Relaxed structures from a DFT study of a Si dangling bond (backed by two Ge and one Si) near the interface of HfO2/SiO2 on Si0.75Ge0.25(001) strained to Si

They can include metastable forms and reference structures, such as a clean host or a free molecule. Learned potentials proposed many of the starting structures, and made any amorphous part.

A reaction's end (FGe22H5Hf33O131Si100), relaxed in r2SCAN:
292
Lattice="10.8885 0 0 0 10.8885 0 1.0626 -0.3853 38.1647" pbc="T T T"
O 2.901 2.611 0.081
Si 4.057 3.758 0.221
O 8.339 8.048 0.155
Si 9.461 9.228 0.217
Si 1.605 1.631 0.266
Si 2.02 7.05 0.302
Si 4.09 9.376 0.323
Si 7.213 6.907 0.395
Si 7.45 1.712 0.536
Si 9.033 3.502 0.68
Si 0.239 8.096 1.508
Ge 2.807 0.002 1.585
Si 3.057 5.43 1.61
Ge 5.595 8.113 1.629
Ge 0.092 2.674 1.72
Si 5.645 2.701 1.654
Si 8.484 10.862 1.667
Ge 8.248 5.367 1.846
Si 4.261 1.319 2.98
Ge 1.54 4.15 2.985
Si 9.805 6.76 2.997
Si 1.506 9.463 2.998
Ge 7 9.542 2.999
Si 4.317 6.74 3.096
Si 9.756 1.25 3.166
Si 6.867 4.022 3.195
Si 5.595 -0.017 4.394
Ge 2.908 2.697 4.38
Si 8.337 2.656 4.448
Si 0.195 5.448 4.441
Si 2.903 8.135 4.378
Ge 8.395 8.118 4.385
Si 5.609 5.424 4.545
Si 0.238 10.8 4.481
Si 1.567 1.323 5.819
Si 6.963 1.31 5.77
Si 9.722 4.048 5.793
Si 4.227 4.06 5.818
Si 1.556 6.796 5.767
Si 7.023 6.78 5.84
Si 4.268 9.491 5.784
Si 9.727 9.485 5.801
Si 2.95 -0.005 7.175
Ge 8.341 -0.04 7.165
Ge 5.599 2.671 7.156
Si 11.081 2.688 7.178
Ge 2.885 5.438 7.193
Si 8.395 5.425 7.185
Si 5.644 8.148 7.184
Ge 11.06 8.102 7.179
Si 9.721 1.331 8.547
Si 4.278 1.326 8.597
Si 1.523 4.06 8.572
Ge 6.984 4.075 8.554
Si 4.302 6.778 8.566
Si 9.71 6.757 8.61
Ge 1.556 9.523 8.555
Si 6.992 9.491 8.582
Si 5.676 -0.011 9.948
Si 11.025 -0.039 9.925
Si 2.936 2.75 9.916
Ge 8.344 2.662 9.968
Si 5.621 5.427 9.96
Si 11.078 5.409 9.968
Ge 2.95 8.138 9.972
Si 8.349 8.142 9.959
Si 1.541 1.355 11.148
Si 9.685 4.077 11.304
Si 1.548 6.77 11.341
Si 6.973 6.789 11.304
Si 4.358 9.526 11.305
Si 6.987 1.306 11.412
Si 4.297 4.074 11.372
Si 9.683 9.506 11.367
Ge 2.946 0.071 12.528
Ge 11.044 2.622 12.559
Ge 8.32 5.439 12.714
Si 2.966 5.499 12.715
Si 11.086 8.146 12.697
Si 8.325 -0.06 12.812
Si 5.65 2.696 12.78
Ge 5.67 8.156 12.761
Ge 1.551 4.038 13.894
Si 1.632 9.563 13.896
Si 4.276 1.297 14.095
Si 9.756 1.285 14.082
Si 9.733 6.816 14.092
Si 6.969 4.068 14.182
Si 4.223 6.88 14.199
Ge 7.022 9.489 14.362
Si 2.631 2.475 15.246
Si 10.911 5.181 15.245
Si 0.535 0.148 15.319
Si 8.702 2.937 15.337
Si 3.247 8.738 15.373
Si 5.044 10.384 15.417
Si 5.827 5.731 15.463
Si 8.245 7.803 15.639
O 1.559 1.349 15.757
O 9.809 4.07 15.81
O 7.057 6.717 15.899
H 0.797 5.79 16.346
O 3.061 3.288 16.583
O 8.173 2.166 16.678
O 11.179 10.22 16.725
H 5.286 -0.075 16.825
O 2.468 8.626 16.845
O 5.092 5.399 16.88
O 8.894 8.055 17.129
Si 1.268 9.341 17.701
O 6.484 3.559 18.038
Si 2.594 3.361 18.131
Si 7.857 2.709 18.171
O 1.069 3.958 18.242
O 10.024 5.889 18.161
Si 5.311 4.645 18.285
Si 9.78 7.478 18.371
O 11.215 8.224 18.393
O 2.684 1.877 18.739
O 9.231 3.447 18.664
O 3.829 4.196 18.804
Si 10.504 4.474 18.817
O 1.951 10.246 18.855
O 7.426 1.504 19.13
O 5.944 5.576 19.45
Si 2.062 0.745 19.692
O 8.998 7.729 19.796
O 0.563 1.278 20.049
O 6.662 10.073 20.147
Si 7.526 0.549 20.417
O 10.732 4.734 20.384
O 9.124 0.267 20.591
O 2.924 0.569 21.041
Si 6.391 5.199 20.965
Si 10.385 1.041 21.215
O 7.835 4.542 21.231
Si 9.201 8 21.387
Hf 5.997 8.81 21.487
O 5.289 4.167 21.597
O 6.39 6.674 21.663
O 10.376 8.963 21.732
O 7.077 1.219 21.807
O 3.255 5.767 21.823
Hf 9.718 4.473 21.993
O 4.141 8.242 22.024
O 10.029 2.427 22.056
O 9.33 6.591 22.242
O 7.864 8.584 22.217
O 2.858 3.15 22.322
O 1.546 7.701 22.317
Si 3.892 4.375 22.351
O 11.035 0.289 22.497
Si 3.014 7.197 22.528
O 5.381 10.297 22.739
Hf 3.155 1.042 22.949
O 11.296 4.825 23.301
Hf 0.693 9.246 23.282
Hf 7.588 6.656 23.492
O 2.583 9.964 23.452
Hf 6.58 0.864 23.696
O 4.907 1.976 23.74
O 1.594 1.822 23.888
O 3.842 4.613 24.008
O 6.473 5.028 23.971
Hf 10.438 1.551 24.119
O 8.864 4.88 24.107
O 8.412 1.997 24.161
O 3.352 7.225 24.204
O 5.881 7.638 24.182
Hf 1.847 3.839 24.329
Hf 4.437 9.214 24.294
O 11.467 7.848 24.824
Hf 10.436 6.051 24.886
O 8.736 7.475 24.939
O 10.639 10.613 24.89
O 6.229 10.163 25.047
Hf 5.042 5.942 25.136
O 3.725 0.349 25.212
Hf 7.506 3.624 25.165
O 11.005 3.086 25.411
O 1.385 5.497 25.62
O 6.586 1.69 25.701
Hf 4.545 2.219 25.872
O 2.721 3.027 26.055
O 5.592 4.03 26.08
Hf 2.161 7.333 26.171
O 3.723 8.789 26.195
O 6.701 6.3 26.47
O 3.765 6.037 26.663
O 8.609 9.788 26.678
O 9.793 6.019 26.757
Hf 6.829 -0.218 26.91
Hf 8.307 7.609 26.936
Hf 10.53 10.436 26.945
O 1.462 0.791 26.995
O 1.294 9.138 27.03
O 8.001 3.784 27.053
Hf 3.026 10.492 27.07
O 9.928 1.469 27.185
Hf 0.947 2.732 27.315
O 4.699 0.914 27.504
O 6.493 8.846 27.709
Hf 6.518 4.945 28.041
O 1.957 6.925 28.232
O 9.985 7.969 28.171
O 7.276 1.159 28.341
O 10.399 3.938 28.338
Hf 8.886 2.523 28.529
O 2.246 3.818 28.475
O 4.911 3.706 28.602
Hf 3.393 5.491 28.651
O 8.029 6.204 28.69
Hf 9.961 5.876 28.901
O 5.23 6.424 29.002
O 2.776 9.766 29.04
O 10.631 10.355 29.023
Hf 0.843 8.534 29.136
Hf 5.608 1.913 29.348
O 0.928 1.891 29.481
O 7.306 3.495 29.547
Hf 5.761 8.368 29.536
O 5.421 10.525 29.824
O 3.734 1.545 30.031
O 11.073 6.956 30.267
O 9.289 1.909 30.421
Hf 2.355 2.986 30.351
O 2.92 5.128 30.543
O 7.379 8.228 30.509
Hf 10.907 0.509 30.731
Hf 3.617 10.422 30.695
O 9.531 4.709 30.836
O 4.397 8.51 31.041
O 0.901 9.374 31.044
O 5.849 2.544 31.371
Hf 7.927 3.252 31.55
O 1.942 0.882 31.736
O 1.043 3.711 31.784
Si 10.557 4.525 32.061
Si 7.694 8.401 32.084
O 7.065 4.942 32.234
O 3.496 3.393 32.252
Hf 11.142 7.882 32.29
O 9.868 0.073 32.392
O 2.374 7.228 32.406
O 9.149 7.828 32.358
O 7.443 9.94 32.483
Hf 2.5 5.197 32.603
O 7.784 1.681 32.748
Si 4.837 2.602 32.654
O 11.214 5.818 32.763
O 4.271 1.097 32.942
O 6.466 7.593 32.88
O 3.168 9.861 32.858
Si 8.407 0.236 33.055
O 9.686 3.572 33.097
O 4.689 5.956 33.094
Hf 4.04 7.988 33.072
Si 2.728 0.517 33.154
Si 6.339 5.946 33.235
O 5.497 3.278 33.988
O 11.162 8.715 34.097
O 1.932 0.888 34.452
O 2.421 5.253 34.581
O 8.328 0.061 34.685
O 7.116 5.878 34.671
Si 9.905 3.41 34.771
O 3.404 7.696 34.956
O 11.371 2.773 35.068
O 9.604 4.935 35.227
O 8.668 2.562 35.348
O 3.572 2.435 35.417
O 9.222 7.471 35.419
Si 5.158 2.719 35.503
Si 10.715 8.147 35.528
Si 8.466 6.043 35.572
Si 2.434 6.542 35.553
Si 7.821 1.219 35.687
O 6.204 1.469 35.651
Si 1.955 2.061 35.659
O 11.812 7.009 35.913
O 5.465 3.7 36.789
H 2.546 4.314 36.757
O 10.757 9.203 36.794
O 1.944 3.539 36.859
H 1.044 3.9 36.941
O 1.924 1.046 36.98
O 2.893 5.915 37.01
O 7.926 5.88 37.103
O 8.182 0.78 37.194
F 10.367 3.712 37.341
H 5.806 9.587 37.294
O 4.035 7.9 37.997

A reaction's end (FGe22H5Hf33O131Si100), relaxed in r2SCAN:
292
Lattice="10.8885 0 0 0 10.8885 0 1.0626 -0.3853 38.1647" pbc="T T T"
O 2.764 2.808 0.092
O 8.122 8.297 0.148
Si 3.999 3.874 0.236
Si 9.426 9.267 0.209
Si 1.517 1.794 0.334
Si 1.929 7.083 0.295
Si 4.004 9.412 0.309
Si 7.16 7.012 0.376
Si 7.419 1.77 0.555
Si 9.027 3.539 0.7
Si 0.17 8.126 1.525
Ge 2.741 0.076 1.555
Si 5.589 2.76 1.639
Si 3.006 5.52 1.639
Ge 5.514 8.163 1.633
Si 8.469 0.035 1.675
Ge 8.201 5.439 1.796
Ge 10.903 2.728 1.87
Si 4.212 1.374 2.969
Ge 1.52 4.22 3.032
Si 9.747 6.795 3.008
Si 1.438 9.527 2.986
Ge 6.958 9.589 2.982
Si 4.265 6.806 3.128
Si 9.696 1.263 3.242
Si 6.83 4.088 3.168
Si 5.552 0.029 4.383
Ge 2.876 2.739 4.399
Si 2.845 8.207 4.382
Ge 8.34 8.16 4.387
Si 8.279 2.716 4.459
Si 0.145 5.505 4.465
Si 5.572 5.471 4.546
Si 0.2 10.825 4.521
Si 1.528 1.367 5.836
Si 6.909 1.361 5.773
Si 4.197 4.105 5.827
Si 9.677 4.093 5.807
Si 6.979 6.824 5.849
Si 1.509 6.857 5.778
Si 4.225 9.546 5.786
Si 9.678 9.51 5.819
Si 2.913 0.041 7.189
Ge 8.295 0.006 7.163
Ge 5.558 2.714 7.173
Si 11.039 2.732 7.188
Ge 2.845 5.487 7.191
Si 8.353 5.471 7.197
Ge 11.013 8.14 7.204
Si 5.598 8.193 7.186
Si 4.24 1.367 8.612
Si 9.68 1.369 8.552
Si 1.487 4.105 8.575
Ge 6.949 4.114 8.566
Si 4.263 6.819 8.57
Si 9.67 6.792 8.628
Si 6.952 9.533 8.584
Ge 1.518 9.565 8.565
Si 10.986 0.001 9.931
Si 2.898 2.793 9.922
Si 5.64 0.026 9.958
Ge 8.309 2.699 9.976
Si 11.043 5.445 9.979
Si 5.583 5.467 9.965
Ge 2.913 8.175 9.979
Si 8.309 8.183 9.965
Si 1.504 1.394 11.152
Si 9.654 4.109 11.312
Si 1.514 6.805 11.35
Si 6.937 6.827 11.31
Si 4.325 9.559 11.312
Si 6.955 1.34 11.42
Si 4.262 4.111 11.377
Si 9.648 9.542 11.373
Ge 2.911 0.105 12.528
Ge 11.014 2.656 12.569
Si 2.933 5.532 12.724
Ge 8.287 5.473 12.715
Si 11.051 8.182 12.702
Si 8.293 -0.025 12.821
Si 5.616 2.73 12.782
Ge 5.639 8.189 12.771
Ge 1.524 4.067 13.905
Si 1.603 9.594 13.899
Si 4.245 1.324 14.093
Si 9.731 1.313 14.089
Si 9.703 6.846 14.095
Si 6.943 4.097 14.183
Si 4.197 6.904 14.207
Ge 6.995 9.52 14.373
Si 2.607 2.499 15.249
Si 10.881 5.211 15.249
Si 0.51 0.176 15.328
Si 8.676 2.966 15.337
Si 3.221 8.762 15.369
Si 5.013 10.413 15.421
Si 5.803 5.754 15.468
Si 8.218 7.828 15.646
O 1.531 1.379 15.768
O 9.779 4.101 15.816
O 7.027 6.747 15.907
H 0.765 5.824 16.35
O 3.057 3.302 16.587
O 8.149 2.187 16.675
O 11.158 10.244 16.735
H 5.245 -0.04 16.828
O 2.44 8.637 16.84
O 5.084 5.406 16.89
O 8.874 8.064 17.138
Si 1.248 9.355 17.7
Si 2.586 3.37 18.133
O 6.465 3.555 18.065
Si 7.846 2.714 18.175
O 1.059 3.961 18.235
O 10.016 5.896 18.169
Si 5.3 4.652 18.294
Si 9.765 7.485 18.373
O 11.195 8.24 18.398
O 2.684 1.887 18.743
O 9.22 3.453 18.664
O 3.815 4.209 18.813
Si 10.496 4.477 18.814
O 1.946 10.253 18.852
O 7.435 1.496 19.13
O 5.939 5.583 19.456
Si 2.067 0.748 19.69
O 8.985 7.725 19.803
O 0.571 1.28 20.056
O 6.676 10.061 20.142
Si 7.537 0.539 20.412
O 10.736 4.726 20.382
O 9.134 0.254 20.589
O 2.935 0.56 21.035
Si 6.401 5.187 20.962
Si 10.392 1.028 21.216
O 7.846 4.527 21.223
Si 9.205 7.985 21.392
Hf 6.014 8.791 21.475
O 5.303 4.148 21.591
O 6.405 6.657 21.671
O 10.385 8.942 21.733
O 7.088 1.203 21.806
O 3.268 5.747 21.816
Hf 9.727 4.455 21.99
O 4.163 8.22 22.035
O 10.037 2.411 22.063
O 9.336 6.574 22.244
O 7.872 8.571 22.227
O 2.872 3.13 22.321
Si 3.907 4.355 22.345
O 1.564 7.685 22.304
O 11.041 0.269 22.496
Si 3.028 7.174 22.523
O 5.398 10.274 22.733
Hf 3.17 1.021 22.944
O 11.31 4.804 23.298
Hf 0.707 9.224 23.277
O 2.597 9.944 23.445
Hf 7.599 6.631 23.497
Hf 6.595 0.838 23.694
O 4.923 1.953 23.741
O 1.607 1.798 23.883
O 3.858 4.591 24.002
O 6.488 4.998 23.966
Hf 10.452 1.526 24.119
O 8.878 4.855 24.108
O 8.426 1.97 24.163
O 3.363 7.197 24.198
O 5.895 7.608 24.195
Hf 1.864 3.815 24.321
Hf 4.453 9.184 24.281
O 11.483 7.818 24.812
Hf 10.452 6.022 24.885
O 8.757 7.447 24.941
O 10.657 10.587 24.891
O 6.242 10.134 25.043
Hf 5.059 5.911 25.133
O 3.739 0.324 25.206
Hf 7.521 3.597 25.161
O 11.023 3.064 25.41
O 1.403 5.469 25.616
O 6.601 1.658 25.703
Hf 4.564 2.188 25.875
O 2.738 2.999 26.048
O 5.609 4 26.08
Hf 2.176 7.306 26.16
O 3.737 8.76 26.183
O 6.731 6.253 26.464
O 3.783 6.014 26.657
O 8.626 9.761 26.677
O 9.817 5.986 26.76
Hf 6.839 -0.257 26.908
Hf 8.325 7.575 26.934
Hf 10.545 10.406 26.945
O 1.479 0.764 26.996
O 1.303 9.107 27.018
O 8.024 3.744 27.05
Hf 3.041 10.462 27.053
O 9.953 1.441 27.18
Hf 0.968 2.705 27.306
O 4.716 0.874 27.502
O 6.519 8.793 27.69
Hf 6.54 4.902 28.039
O 1.971 6.894 28.222
O 9.999 7.937 28.173
O 7.297 1.121 28.339
O 10.421 3.902 28.343
Hf 8.907 2.486 28.521
O 2.273 3.785 28.468
O 4.935 3.649 28.599
Hf 3.407 5.467 28.64
O 8.049 6.164 28.694
Hf 9.984 5.844 28.904
O 5.26 6.368 28.988
O 2.787 9.713 29.012
O 10.648 10.326 29.029
Hf 0.858 8.5 29.131
Hf 5.635 1.874 29.351
O 0.969 1.852 29.497
O 7.331 3.457 29.549
Hf 5.814 8.305 29.525
O 5.45 10.457 29.794
O 3.771 1.487 30.048
Hf 2.403 2.956 30.342
O 11.105 6.925 30.265
O 9.315 1.874 30.416
O 2.956 5.104 30.532
O 7.436 8.216 30.499
Hf 10.94 0.481 30.737
Hf 3.65 10.339 30.651
O 9.576 4.668 30.852
O 4.427 8.432 30.998
O 0.944 9.348 31.042
O 5.886 2.502 31.385
Hf 7.973 3.218 31.542
O 1.992 0.833 31.76
O 1.088 3.678 31.774
Si 10.61 4.497 32.071
Si 7.761 8.387 32.072
O 3.528 3.357 32.222
O 7.137 4.913 32.212
O 9.207 7.793 32.337
Hf 11.204 7.864 32.306
O 9.917 0.11 32.425
O 2.425 7.207 32.446
O 7.517 9.927 32.474
Hf 2.544 5.17 32.598
Si 4.869 2.593 32.662
O 7.821 1.683 32.779
O 11.276 5.791 32.764
O 3.289 9.812 32.821
O 6.532 7.575 32.866
O 4.313 1.106 33.042
O 4.773 5.915 33.026
Si 8.447 0.234 33.079
Si 2.812 0.439 33.13
O 9.77 3.561 33.144
Hf 4.134 7.925 33.075
Si 6.417 5.921 33.21
O 5.477 3.322 33.994
O 11.136 8.836 34.041
O 2.002 0.692 34.474
O 2.571 5.162 34.563
O 7.206 5.854 34.636
O 8.307 0.055 34.706
Si 10.017 3.43 34.811
O 11.579 2.87 35.025
O 3.588 7.579 34.958
O 9.666 4.927 35.293
O 8.845 2.497 35.379
O 9.306 7.469 35.381
Si 2 1.951 35.495
O 3.537 2.493 35.453
Si 5.156 2.792 35.518
Si 2.545 6.453 35.538
Si 10.796 8.162 35.464
Si 8.529 6.063 35.574
O 1.048 7.037 35.608
Si 7.858 1.242 35.706
O 6.248 1.577 35.659
O 5.43 3.771 36.796
O 10.862 9.144 36.787
O 1.758 1.437 37.026
O 2.812 5.898 37.048
O 7.928 5.955 37.082
O 8.169 0.795 37.218
H 11.488 2.999 37.179
H 5.729 9.61 37.277
O 10.738 3.579 37.36
H 10.968 5.058 37.435
F 10.911 5.974 37.75
O 3.942 7.944 37.99

A reaction's end (FGe22H3Hf33O130Si100), relaxed in r2SCAN:
289
Lattice="10.8885 0 0 0 10.8885 0 1.0626 -0.3853 38.1647" pbc="T T T"
O 2.824 2.778 0.082
O 8.308 8.136 0.13
Si 4.036 3.869 0.222
Si 9.47 9.274 0.201
Si 1.57 1.766 0.314
Si 1.989 7.063 0.292
Si 4.058 9.4 0.283
Si 7.205 6.977 0.389
Si 7.487 1.802 0.503
Si 9.132 3.583 0.591
Ge 2.807 0.069 1.535
Si 0.235 8.141 1.504
Si 8.504 0.049 1.642
Si 5.658 2.774 1.613
Si 3.061 5.511 1.64
Ge 5.582 8.179 1.618
Ge 0.074 2.747 1.806
Ge 8.282 5.418 1.776
Si 4.277 1.376 2.942
Ge 1.562 4.217 3.014
Si 9.805 6.805 2.982
Si 1.512 9.525 2.971
Ge 7.01 9.607 2.97
Si 6.9 4.082 3.148
Si 4.332 6.808 3.108
Si 9.754 1.282 3.192
Si 5.602 0.039 4.372
Ge 2.93 2.739 4.372
Si 8.337 2.71 4.439
Si 0.196 5.51 4.445
Si 2.907 8.202 4.369
Ge 8.395 8.169 4.363
Si 5.641 5.474 4.522
Si 0.253 10.838 4.481
Si 1.581 1.369 5.811
Si 6.964 1.364 5.76
Si 4.253 4.108 5.798
Si 9.727 4.097 5.787
Si 7.034 6.832 5.83
Si 1.562 6.858 5.761
Si 4.277 9.549 5.772
Si 9.734 9.523 5.79
Ge 8.347 0.006 7.147
Si 2.959 0.043 7.171
Si 0.201 2.733 7.167
Ge 5.606 2.718 7.154
Ge 2.898 5.484 7.17
Si 8.402 5.474 7.178
Ge 11.063 8.148 7.18
Si 5.648 8.196 7.171
Si 9.728 1.373 8.535
Ge 6.993 4.12 8.549
Si 4.285 1.371 8.593
Si 1.535 4.106 8.556
Si 4.309 6.822 8.553
Si 9.717 6.799 8.607
Si 7 9.535 8.569
Ge 1.563 9.569 8.55
Si 5.683 0.028 9.94
Si 11.029 0.003 9.918
Si 2.94 2.794 9.908
Ge 8.351 2.701 9.959
Si 11.088 5.447 9.958
Si 5.625 5.469 9.952
Ge 2.955 8.176 9.964
Si 8.353 8.183 9.951
Si 1.545 1.396 11.141
Si 9.695 4.113 11.295
Si 1.554 6.806 11.335
Si 6.978 6.829 11.297
Si 4.365 9.562 11.297
Si 6.993 1.343 11.404
Si 4.301 4.113 11.365
Si 9.688 9.543 11.36
Ge 2.95 0.106 12.517
Ge 11.049 2.658 12.556
Si 2.968 5.532 12.712
Ge 8.325 5.473 12.704
Si 11.088 8.179 12.69
Si 8.328 -0.025 12.807
Si 5.652 2.73 12.771
Ge 5.674 8.189 12.758
Ge 1.555 4.07 13.896
Si 1.637 9.594 13.884
Si 4.279 1.328 14.086
Si 9.76 1.316 14.076
Si 9.736 6.846 14.088
Si 6.976 4.099 14.172
Si 4.228 6.908 14.195
Ge 7.026 9.521 14.36
Si 2.633 2.499 15.242
Si 10.911 5.209 15.244
Si 0.537 0.172 15.31
Si 8.703 2.964 15.332
Si 3.248 8.765 15.363
Si 5.045 10.414 15.411
Si 5.83 5.754 15.458
Si 8.245 7.829 15.636
O 1.56 1.372 15.753
O 9.809 4.098 15.81
O 7.054 6.746 15.896
H 0.792 5.819 16.349
O 3.063 3.299 16.587
O 8.168 2.187 16.669
O 11.178 10.239 16.715
H 5.282 -0.042 16.819
O 2.462 8.641 16.832
O 5.104 5.405 16.877
O 8.892 8.069 17.131
Si 1.265 9.356 17.689
Si 2.589 3.373 18.132
O 6.469 3.547 18.051
Si 7.852 2.711 18.168
O 1.063 3.966 18.238
O 10.026 5.9 18.166
Si 5.308 4.649 18.282
Si 9.779 7.489 18.37
O 11.211 8.242 18.389
O 9.221 3.458 18.66
O 2.681 1.894 18.751
O 3.821 4.214 18.802
Si 10.498 4.48 18.815
O 1.954 10.258 18.842
O 7.44 1.495 19.126
O 5.945 5.574 19.451
Si 2.06 0.749 19.69
O 8.995 7.73 19.798
O 0.558 1.27 20.052
O 6.659 10.065 20.143
Si 7.524 0.541 20.415
O 10.726 4.727 20.385
O 9.12 0.251 20.599
O 2.922 0.56 21.039
Si 6.385 5.183 20.964
Si 10.382 1.025 21.218
O 7.828 4.524 21.232
Si 9.192 7.984 21.391
Hf 5.994 8.793 21.475
O 5.281 4.15 21.591
O 6.382 6.655 21.669
O 10.364 8.946 21.745
O 7.068 1.206 21.806
O 3.247 5.748 21.821
Hf 9.712 4.455 21.992
O 4.143 8.221 22.037
O 10.024 2.409 22.061
O 9.318 6.573 22.242
O 7.853 8.567 22.219
O 2.85 3.13 22.323
Si 3.886 4.355 22.348
O 1.544 7.686 22.31
O 11.036 0.271 22.498
Si 3.009 7.175 22.528
O 5.385 10.27 22.736
Hf 3.146 1.023 22.949
O 11.289 4.805 23.304
Hf 0.689 9.225 23.285
O 2.58 9.944 23.45
Hf 7.578 6.629 23.495
Hf 6.575 0.84 23.696
O 4.9 1.95 23.744
O 1.586 1.803 23.891
O 3.836 4.591 24.006
O 6.466 4.999 23.973
Hf 10.431 1.528 24.12
O 8.856 4.855 24.109
O 8.405 1.972 24.164
O 3.343 7.198 24.203
O 5.875 7.608 24.198
Hf 1.843 3.818 24.33
Hf 4.434 9.184 24.287
O 11.459 7.818 24.819
Hf 10.427 6.023 24.891
O 8.729 7.445 24.944
O 10.632 10.59 24.893
Hf 5.035 5.913 25.14
O 6.216 10.137 25.05
O 3.713 0.326 25.215
Hf 7.499 3.597 25.169
O 10.997 3.063 25.415
O 1.377 5.47 25.624
O 6.578 1.661 25.705
Hf 4.539 2.188 25.881
O 2.714 3 26.055
O 5.584 4.001 26.084
Hf 2.153 7.306 26.168
O 3.712 8.761 26.188
O 6.699 6.258 26.474
O 3.757 6.013 26.664
O 8.598 9.76 26.68
O 9.786 5.984 26.764
Hf 6.812 -0.257 26.917
Hf 8.295 7.576 26.939
Hf 10.517 10.408 26.948
O 1.452 0.763 27.002
O 1.277 9.108 27.026
O 7.995 3.745 27.06
Hf 3.015 10.462 27.062
O 9.921 1.441 27.188
Hf 0.936 2.703 27.313
O 4.69 0.875 27.509
O 6.492 8.799 27.709
Hf 6.508 4.903 28.045
O 1.942 6.892 28.229
O 9.97 7.936 28.174
O 7.266 1.121 28.347
O 10.389 3.901 28.352
Hf 8.876 2.485 28.534
O 2.24 3.779 28.474
O 4.903 3.651 28.602
Hf 3.376 5.461 28.65
O 8.018 6.165 28.7
Hf 9.95 5.842 28.905
O 5.225 6.37 29.001
O 2.762 9.712 29.024
O 10.616 10.324 29.031
Hf 0.828 8.501 29.135
Hf 5.599 1.872 29.358
O 0.926 1.852 29.5
Hf 5.77 8.309 29.543
O 7.296 3.458 29.557
O 5.413 10.463 29.81
O 3.732 1.49 30.052
O 11.063 6.925 30.268
O 9.277 1.87 30.429
Hf 2.359 2.953 30.351
O 2.913 5.096 30.537
O 7.388 8.2 30.522
Hf 10.899 0.478 30.743
Hf 3.613 10.345 30.671
O 9.529 4.663 30.866
O 4.396 8.444 31.03
O 0.906 9.346 31.045
O 5.845 2.503 31.39
Hf 7.927 3.229 31.553
O 1.946 0.84 31.761
O 1.046 3.676 31.785
Si 10.565 4.489 32.084
Si 7.705 8.389 32.095
O 3.487 3.359 32.233
O 7.075 4.917 32.232
Hf 11.154 7.851 32.297
O 9.873 0.082 32.429
O 2.38 7.194 32.411
O 9.161 7.819 32.367
O 7.457 9.933 32.481
Hf 2.497 5.164 32.611
Si 4.827 2.588 32.666
O 7.788 1.687 32.781
O 11.222 5.791 32.767
O 3.221 9.818 32.84
O 6.483 7.576 32.895
O 4.268 1.099 33.034
Si 8.403 0.233 33.078
Si 2.756 0.453 33.142
O 4.712 5.922 33.086
Hf 4.046 7.928 33.105
O 9.732 3.556 33.162
Si 6.361 5.924 33.238
O 5.437 3.312 33.997
O 11.188 8.712 34.086
O 1.953 0.728 34.478
O 2.427 5.181 34.574
O 8.271 0.064 34.705
O 7.155 5.848 34.662
Si 9.986 3.429 34.832
O 3.406 7.592 34.965
O 11.52 2.855 35.077
O 9.63 4.929 35.303
O 8.801 2.512 35.413
O 9.242 7.475 35.4
O 3.485 2.529 35.47
Si 5.11 2.791 35.524
Si 10.746 8.132 35.517
Si 1.947 1.956 35.551
Si 8.486 6.052 35.585
Si 2.426 6.433 35.593
Si 7.815 1.246 35.706
O 6.202 1.569 35.664
O 11.809 6.968 35.88
O 5.433 3.784 36.782
O 10.807 9.205 36.771
O 1.818 1.309 37.036
O 2.838 5.861 37.064
O 7.91 5.934 37.104
O 8.137 0.78 37.212
H 5.774 9.588 37.242
F 10.762 3.704 37.331
O 4.006 7.916 37.975
